Relaxed structures: amorphous Ti69Nb19Hf12 oxide

A learned potential made each cell by melting and quenching, and DFT then relaxed it at 0 K.

A cell of the glass, with its volume free (Hf4Nb6O67Ti22), relaxed in r2SCAN+rVV10:
99
Lattice="10.4829 0 0 0 10.4829 0 0 0 10.4829" pbc="T T T"
O 9.271 1.238 0.134
O 3.369 2.689 0.086
O 7.533 6.549 0.239
O 5.474 7.948 0.245
O 6.063 2.283 0.283
O 0.234 4.213 0.329
Ti 1.4 5.71 0.385
O 1.55 1.2 0.63
Nb 8.861 5.09 0.713
Ti 5.658 0.67 1.009
Ti 5.895 5.966 1.002
O 10.468 6.685 1.09
O 8.325 8.753 1.207
Ti 10.065 8.541 1.27
O 3.111 8.605 1.621
Nb 10.185 1.664 1.694
O 7.047 4.681 1.651
O 2.472 5.324 1.706
Nb 2.827 2.065 1.863
O 9.115 3.287 1.944
O 0.276 10.111 2.058
O 6.677 0.085 2.349
O 4.131 0.837 2.314
O 5.007 6.336 2.622
O 1.221 2.295 2.801
O 8.979 5.722 2.82
O 3.74 3.446 2.871
O 9.258 1.052 3.278
O 9.821 8.301 3.349
O 6.326 2.8 3.465
Hf 7.929 3.931 3.467
Ti 3.016 5.184 3.494
Ti 3.201 8.714 3.458
O 7.275 7.923 3.817
O 2.486 7.083 3.935
O 2.043 10.12 3.867
O 4.952 8.782 3.961
Nb 10.378 10.113 4.055
Ti 5.843 6.789 4.188
Ti 8.898 6.908 4.186
Hf 6.697 9.948 4.199
O 1.649 4.446 4.261
Ti 4.818 2.824 4.38
O 7.161 5.544 4.615
O 4.5 4.792 4.734
O 9.357 3.588 4.805
O 0.051 6.354 5.018
O 8.547 10.007 5.137
O 5.83 1.01 5.169
O 3.374 1.719 5.201
O 0.588 1.003 5.387
Ti 0.244 4.436 5.506
O 0.47 8.955 5.563
Ti 2.488 0.278 5.715
Ti 1.449 7.427 5.691
O 3.022 8.777 5.709
O 5.063 6.859 5.921
O 5.564 3.23 6.127
O 6.395 9.072 6.239
O 8.639 7.552 6.277
O 2.307 5.906 6.448
Ti 5.386 5.066 6.604
Ti 4.622 8.598 6.707
O 0.807 3.268 6.815
Ti 8.151 9.275 6.882
O 4.252 10.43 6.991
Nb 5.481 1.47 7.053
O 9.641 5.118 7.052
Ti 0.163 1.511 7.168
O 1.727 0.367 7.49
O 6.897 5.546 7.544
O 7.042 0.607 7.668
O 1.259 7.679 7.683
O 9.705 10.196 7.661
Ti 8.462 6.367 7.781
O 9.132 2.325 7.917
O 4.241 4.905 7.979
Ti 2.74 6.182 8.167
O 3.936 2.063 8.309
O 4.121 7.887 8.297
O 6.253 2.873 8.404
Ti 0.697 9.232 8.43
O 7.856 8.206 8.543
Hf 10.267 3.982 8.691
O 0.967 2.153 8.917
O 1.655 4.986 8.972
O 9.458 5.875 9.341
Ti 2.447 1.233 9.364
Hf 7.758 1.753 9.37
Ti 4.849 3.344 9.526
O 2.21 9.743 9.489
O 8.394 3.728 9.906
O 2.489 7.065 10.007
O 10.357 8.829 9.96
O 6.906 10.365 10.157
Ti 7.239 8.535 10.257
Nb 3.651 8.633 10.301
O 4.319 10.439 10.32
O 4.923 4.964 10.409

A cell of the glass, with its volume free (Hf4Nb6O67Ti22), relaxed in r2SCAN+rVV10:
99
Lattice="10.6263 0 0 0 10.6263 0 0 0 10.6263" pbc="T T T"
O 0.166 1.879 0.069
O 6.532 5.013 0.149
Ti 8.142 5.99 0.117
Nb 3.247 3.706 0.205
Ti 10.441 3.697 0.247
O 1.536 4.458 0.269
O 8.558 3.611 0.389
Ti 0.353 7.246 0.548
O 2.167 7.466 0.496
Hf 10.604 10.451 0.497
O 4.062 0.453 0.789
O 3.771 5.6 0.756
Ti 7.597 0.466 0.916
O 2.575 2.43 1.386
Ti 6.08 3.806 1.596
O 10.353 8.657 1.663
O 9.109 0.948 1.825
O 6.843 2.093 1.777
O 8.227 6.637 1.766
O 1.512 10.603 1.82
O 6.8 9.767 1.891
O 4.412 8.137 2.142
O 10.261 3.682 2.194
O 4.456 3.817 2.24
O 0.669 6.358 2.195
Nb 3.018 0.878 2.416
Ti 8.54 2.799 2.449
Hf 2.876 6.672 2.391
O 7.374 4.437 2.75
Nb 5.518 9.148 3.168
O 4.623 0.172 3.254
O 2.219 4.878 3.315
Ti 10.549 7.801 3.441
Ti 0.455 4.654 3.532
O 1.882 8.067 3.492
O 3.154 2.372 3.793
Hf 7.848 6.344 3.771
O 4.238 5.999 3.886
O 8.718 8.238 3.958
Ti 3.947 4.118 4.094
O 8.668 2.642 4.177
O 9.925 6.008 4.16
O 6.19 7.508 4.192
O 2.1 0.257 4.454
O 0.607 3.174 4.63
O 4.009 8.858 4.749
O 5.566 3.616 4.783
O 0.179 8.767 5.027
Ti 2.048 9.173 5.09
O 9.597 0.483 5.16
O 6.918 9.902 5.174
Ti 4.612 7.235 5.418
Ti 8.75 9.569 5.377
Ti 2.693 1.827 5.517
Ti 9.912 2.262 5.485
O 7.59 5.317 5.476
O 3.161 3.812 5.878
O 2.8 6.833 5.914
O 4.159 1.072 6.056
Ti 6.254 4.444 6.21
O 5.02 5.753 6.627
O 9.212 3.462 6.658
O 1.24 1.823 6.789
Hf 5.624 10.519 6.773
O 5.102 8.469 6.936
O 1.979 9.413 6.934
O 1.029 4.83 7.021
O 7.255 1.074 7.093
Nb 2.732 5.341 7.115
O 7.567 7.348 7.232
O 9.082 9.466 7.271
O 10.037 6.602 7.548
O 6.185 3.434 7.804
Ti 9.774 4.764 7.753
Ti 9.054 7.867 8.247
O 9.814 1.112 8.276
Ti 6.236 7.903 8.292
Ti 8.136 0.338 8.424
O 2.204 6.966 8.426
O 4.718 0.555 8.528
O 6.734 9.639 8.513
Nb 0.868 1.838 8.649
Ti 1.765 8.775 8.588
O 8.198 4.804 8.794
O 0.054 3.598 8.944
O 3.415 4.912 8.937
O 2.679 2.271 9.403
O 3.327 9.048 9.442
O 1.414 0.051 9.458
Nb 6.896 3.421 9.48
O 5.182 7.012 9.498
O 0.075 8.501 9.639
Ti 3.491 0.335 9.717
O 7.923 7.492 9.722
O 7.339 1.577 9.781
Ti 3.497 6.684 9.841
O 8.708 10.22 10.328
O 5.191 3.115 10.459
O 10.03 5.795 10.473

A cell of the glass, with its volume free (Hf4Nb6O67Ti22), relaxed in r2SCAN+rVV10:
99
Lattice="10.4985 0 0 0 10.4985 0 0 0 10.4985" pbc="T T T"
O 3.488 5.391 0.127
O 6.004 6.305 0.224
Ti 3.996 7.349 0.242
Ti 8.763 9.662 0.285
O 2.426 8.089 0.356
O 5.249 8.775 0.386
Ti 2.878 1.511 0.636
O 1.518 10.49 0.573
O 10.281 8.485 0.714
Ti 0.446 3.842 1.034
O 0.454 5.718 0.987
Ti 6.815 7.775 1.02
O 4.305 2.826 1.092
O 7.652 2.196 1.254
O 9.642 0.385 1.615
O 7.403 9.547 1.618
O 8.377 6.716 1.821
Nb 3.869 4.631 1.936
Ti 10.243 7.009 1.891
Ti 6.04 2.499 2.096
O 2.181 4.02 2.137
O 4.125 6.712 2.085
Ti 0.777 10.258 2.304
O 5.418 0.617 2.357
O 2.62 0.863 2.445
O 5.882 4.351 2.382
O 10.035 3.33 2.485
O 6.445 7.786 3.01
Hf 8.919 1.732 3.129
O 0.582 8.506 3.097
Nb 6.387 9.789 3.449
O 10.074 6.045 3.589
Ti 7.913 6.396 3.646
O 0.335 0.854 3.722
O 7.033 2.496 3.691
O 4.427 2.7 3.723
O 4.372 8.933 3.743
Ti 3.889 1.03 3.826
O 7.98 0.018 3.931
O 4.088 5.175 3.905
Ti 4.713 7.192 3.889
O 8.09 4.71 4.457
O 1.961 6.455 4.46
Hf 5.965 4.059 4.674
O 6.28 6.153 4.671
O 8.665 7.716 4.655
O 5.441 0.521 4.796
Ti 0.579 7.509 4.753
O 9.574 2.512 5.023
O 1.432 3.723 5.05
Hf 9.98 4.512 5.096
O 2.52 0.877 5.194
Ti 0.728 1.742 5.463
Nb 2.854 4.98 5.482
O 6.386 8.904 5.602
O 4.149 6.888 5.82
O 1.4 8.664 5.884
O 4.304 3.985 6.088
O 10.274 6.354 6.159
Ti 7.729 7.915 6.244
O 0.004 0.324 6.398
O 6.673 3.45 6.496
Ti 5.768 0.166 6.609
O 3.987 9.438 6.564
Ti 2.3 10.042 6.556
O 7.502 0.655 6.895
O 4.778 1.528 7.156
O 10.152 4.111 7.194
O 2.293 5.531 7.186
Ti 4.769 7.82 7.231
O 1.369 2.157 7.304
O 8.812 8.813 7.258
O 6.578 7.018 7.448
Ti 9.104 0.138 7.587
Nb 5.531 3.143 7.95
Nb 0.155 5.91 8.055
O 5.708 9.553 8.291
O 5.184 5.061 8.376
O 2.079 10.042 8.38
O 9.353 1.849 8.498
Ti 0.426 2.934 8.559
O 3.587 3.269 8.705
O 3.967 7.26 8.741
O 0.937 7.507 8.661
Ti 3.276 4.964 8.804
O 9.002 6.047 8.8
O 7.276 3.9 9.074
Hf 6.996 5.891 9.069
O 1.189 4.681 9.174
O 9.987 9.947 9.246
O 6.074 1.895 9.398
Nb 1.186 9.106 9.693
O 7.717 0.329 9.79
Ti 8.054 2.372 9.844
Ti 5.694 10.451 9.817
O 3.992 0.538 10.124
O 7.854 8.089 10.083
O 9.569 3.434 10.338
O 1.478 2.508 10.441

A cell of the glass, with its volume free (Hf4Nb6O67Ti22), relaxed in r2SCAN+rVV10:
99
Lattice="10.6278 0 0 0 10.6278 0 0 0 10.6278" pbc="T T T"
Ti 1.866 1.289 0.074
Ti 0.906 4.477 0.322
O 0.2 0.413 0.442
Ti 6.61 4.639 0.446
O 3.818 1.146 0.533
O 2.688 4.72 0.746
O 5.264 5.915 0.743
O 3.197 8.208 0.671
O 8.383 1.574 0.783
Hf 9.073 7.218 0.806
O 6.485 9.779 0.808
O 8.118 5.316 1
Hf 5.302 7.983 1.325
O 8.993 9.295 1.416
O 0.665 8.123 1.517
O 1.828 2.189 1.822
O 0.167 4.546 1.948
Ti 4.013 5.057 1.877
Nb 7.666 0.309 1.971
Nb 0.127 9.889 1.979
O 7.082 7.516 2.089
O 2.157 10.277 2.09
Ti 3.94 0.435 2.207
O 5.856 0.955 2.3
O 5.581 3.957 2.258
O 3.849 6.677 2.738
O 4.37 9.275 2.669
O 9.346 6.827 2.825
Hf 2.386 8.257 2.811
O 9.679 0.641 2.906
O 3.977 1.908 3.339
O 7.713 2.092 3.435
Ti 5.806 2.537 3.378
Ti 10.451 5.566 3.422
Ti 2.097 2.645 3.484
O 3.003 4.325 3.472
O 7.667 9.901 3.614
O 1.411 6.43 3.678
Ti 7.719 8.117 3.728
O 0.683 9.206 3.847
O 0.244 3.094 4.097
Nb 9.49 1.876 4.406
O 2.089 1.245 4.671
Nb 3.099 5.799 4.809
O 6.353 7.915 4.812
O 3.015 7.91 4.888
O 9.132 7.972 5.038
O 5.693 3.065 5.144
O 9.633 5.235 5.072
O 4.916 5.843 5.202
O 10.415 0.557 5.407
Ti 10.404 9.278 5.601
O 5.981 0.449 5.727
O 8.519 2.185 5.999
O 3.265 4.065 6.058
Ti 6.744 2.008 6.331
Ti 9.365 6.536 6.252
Ti 1.727 0.928 6.359
O 2.239 6.147 6.465
Ti 2.367 8.013 6.644
O 1.425 9.669 6.575
Ti 5.094 4.483 6.695
Hf 5.908 7.47 6.683
O 0.291 7.578 6.749
O 7.624 6.412 6.881
O 3.419 0.788 6.987
O 1.197 2.62 7.034
O 9.187 9.595 6.981
O 6.832 3.861 7.105
Ti 5.061 10.538 7.233
O 4.054 8.709 7.277
O 4.994 5.976 7.652
O 6.497 9.13 7.679
Nb 2.432 3.687 7.872
O 9.758 5.637 7.936
O 5.996 1.473 7.971
O 4.374 3.465 8.164
Ti 8.07 4.664 8.212
O 10.56 0.847 8.569
O 2.203 7.635 8.626
Ti 9.752 9.865 8.622
Ti 0.47 6.726 8.771
O 1.581 4.964 8.925
O 8.708 3.139 9.027
O 4.793 10.486 9.197
O 2.711 2.326 9.334
O 6.95 5.266 9.378
O 10.326 8.234 9.431
O 8.295 10.59 9.424
Ti 4.732 1.941 9.46
Nb 3.402 8.878 9.544
Ti 6.819 9.277 9.569
O 2.228 10.275 9.733
Ti 9.481 1.755 9.88
O 5.234 8.156 9.912
O 7.817 7.881 9.965
O 0.41 2.796 10.37
O 5.824 2.909 10.41
O 10.53 6.016 10.46

A cell of the glass, with its volume free (Hf4Nb6O67Ti22), relaxed in r2SCAN+rVV10:
99
Lattice="10.4971 0 0 0 10.4971 0 0 0 10.4971" pbc="T T T"
O 7.185 7.288 0.229
O 6.096 2.938 0.272
O 10.389 9.613 0.435
Nb 8.983 7.952 0.468
O 3.04 9.711 0.801
O 1.376 5.27 0.854
O 3.153 3.126 0.998
O 4.825 5.019 1.043
O 5.459 0.272 1.209
Ti 1.247 2.836 1.162
Nb 6.957 1.787 1.498
Ti 5.7 6.617 1.456
O 9.331 6.393 1.827
O 0.464 1.418 2.095
O 1.176 7.956 2.075
O 8.446 2.619 2.184
O 4.121 7.365 2.227
O 8.952 8.697 2.263
Ti 2.878 8.696 2.355
Hf 0.054 9.936 2.542
O 6.929 5.619 2.587
O 6.571 8.007 2.646
O 0.551 3.775 2.703
Hf 0.934 5.983 2.735
O 7.284 0.355 2.846
O 5.78 2.822 2.797
Ti 3.967 3.659 2.771
Ti 5.909 9.66 2.878
O 2.758 5.064 3.163
Ti 8.232 6.93 3.32
O 4.143 9.854 3.313
Ti 9.87 2.492 3.436
O 1.78 9.96 3.526
O 3.075 2.314 3.55
O 9.492 0.509 3.837
O 4.914 4.669 4.13
Hf 6.86 4.039 4.195
O 8.986 4.056 4.161
O 10.086 6.528 4.192
O 2.115 7.127 4.327
Hf 3.163 0.624 4.58
Ti 3.714 6.028 4.626
O 8.379 8.504 4.719
Ti 7.847 0.425 4.776
O 7.477 2.104 4.835
O 6.189 9.926 4.811
O 7.685 5.891 4.982
O 5.046 7.302 4.974
O 10.39 2.271 5.27
Ti 9.421 5.184 5.571
O 4.601 1.564 5.77
Ti 0.933 7.158 5.805
O 0.46 8.912 5.878
O 0.793 5.088 5.953
Ti 5.401 8.638 6.039
O 3.709 9.541 5.975
O 1.806 0.663 6.115
O 3.26 5.411 6.201
O 6.191 3.842 6.325
Ti 8.873 8.577 6.367
O 8.876 0.091 6.462
O 9.638 6.919 6.669
Nb 0.061 1.282 6.789
O 8.816 4.168 7.022
Ti 2.169 9.454 7.038
O 7.07 8.747 7.06
Nb 5.062 2.494 7.245
O 2.133 7.602 7.218
Ti 2.055 4.485 7.351
O 3.252 3.157 7.5
O 0.784 2.779 7.656
O 4.908 7.82 7.694
O 6.592 1.511 7.86
Nb 7.166 4.676 7.962
O 7.178 6.454 8.187
O 0.705 10.161 8.166
O 9.271 1.62 8.382
O 0.529 4.945 8.552
O 5.397 4.2 8.655
O 3.171 9.679 8.701
Ti 7.786 0.412 8.791
Ti 9.801 3.434 8.841
O 2.915 5.591 8.884
Ti 3.545 7.355 8.886
Ti 6.493 8.067 8.953
O 5.904 9.897 9.211
O 4.383 1.736 9.318
O 8.263 9.033 9.273
O 8.115 4.042 9.423
Ti 1.178 6.107 9.833
O 10.035 6.988 9.845
O 2.007 7.807 9.876
Nb 1.473 10.004 9.927
Ti 4.489 0.118 10.083
O 4.904 7.435 10.118
O 1.686 1.222 10.327
Ti 4.59 3.655 10.269
O 7.828 0.946 10.472
O 10.461 3.161 10.473

A cell of the glass, with its volume free (Hf3Nb6O65Ti22), relaxed in r2SCAN+rVV10:
96
Lattice="10.3929 0 0 0 10.3929 0 0 0 10.3929" pbc="T T T"
O 1.281 1.109 0.023
O 9.994 6.619 0.139
O 7.284 6.928 0.177
O 3.634 0.231 0.308
O 8.532 1.377 0.618
O 5.003 8.676 0.614
O 7.885 4.417 0.778
O 3.069 2.836 0.941
Ti 0.047 8.272 0.858
Ti 6.82 8.413 1.029
O 0.2 3.494 1.185
O 5.691 2.032 1.435
Ti 6.398 3.869 1.523
O 4.921 5.212 1.474
O 2.366 5.267 1.548
Ti 3.116 9.055 1.457
Ti 4.065 1.612 2.025
O 8.792 8.409 2.031
O 1.294 9.378 2.004
Ti 1.651 3.61 2.112
O 6.725 10.01 2.31
Nb 8.074 1.031 2.378
O 3.47 7.454 2.509
O 0.505 7.022 2.66
O 7.63 2.799 2.832
O 6.146 7.693 2.817
O 3.398 10.369 2.817
Ti 5.141 6.19 2.979
O 9.683 0.663 3.086
O 6.466 4.896 3.188
Ti 2.077 6.348 3.244
O 1.565 2.115 3.323
O 8.628 5.829 3.529
O 4.116 2.605 3.559
Hf 1.243 0.13 3.739
Nb 9.297 7.496 3.721
O 1.674 4.595 3.805
O 9.731 3.619 4.075
Ti 6.348 9.193 4.1
Ti 7.963 4.141 4.223
O 7.196 0.491 4.506
O 4.253 5.637 4.519
O 0.053 9 4.504
Ti 0.852 3.215 4.883
O 1.943 7.11 4.915
O 7.628 8.178 4.858
O 6.287 3.132 5.036
O 4.94 9.281 5.217
Ti 4.458 2.96 5.317
O 2.243 9.844 5.449
O 0.597 1.423 5.563
O 9.631 7.052 5.692
O 8.563 2.529 5.94
O 7.935 5.058 5.891
O 2.622 3.304 6.015
Nb 6.985 1.492 6.084
Nb 0.935 8.135 6.144
O 4.865 1.422 6.268
Ti 4.513 5.884 6.332
O 0.215 4.103 6.624
O 5.961 6.912 6.594
Ti 7.83 7 6.598
Ti 3.767 9.82 6.59
O 4.985 4.229 6.86
O 2.844 5.743 7.106
Ti 0.749 0.897 7.292
Nb 8.692 3.975 7.335
O 2.748 8.292 7.262
O 0.064 9.611 7.254
O 7.301 0.263 7.402
Ti 1.89 4.159 7.586
O 0.639 7.062 7.741
O 7.094 2.939 7.841
O 8.237 8.258 7.781
O 2.584 0.566 7.859
O 8.103 5.739 8.136
O 4.829 9.368 8.08
O 9.522 1.169 8.358
O 1.185 2.533 8.453
Ti 5.35 3.104 8.472
Ti 8.624 9.823 8.578
O 3.402 3.39 8.739
Nb 2.26 7.089 8.78
O 4.956 1.454 9.102
O 9.396 3.975 9.116
O 1.757 5.216 9.269
O 3.986 6.489 9.355
Ti 2.733 1.581 9.461
Ti 5.269 10.056 9.618
O 7.095 9.67 9.939
O 5.573 4.013 9.966
Ti 8.562 5.703 10.002
O 9.734 9.314 10.019
Hf 10.072 2.259 10.067
Hf 3.586 4.813 10.339
O 1.969 8.142 10.376
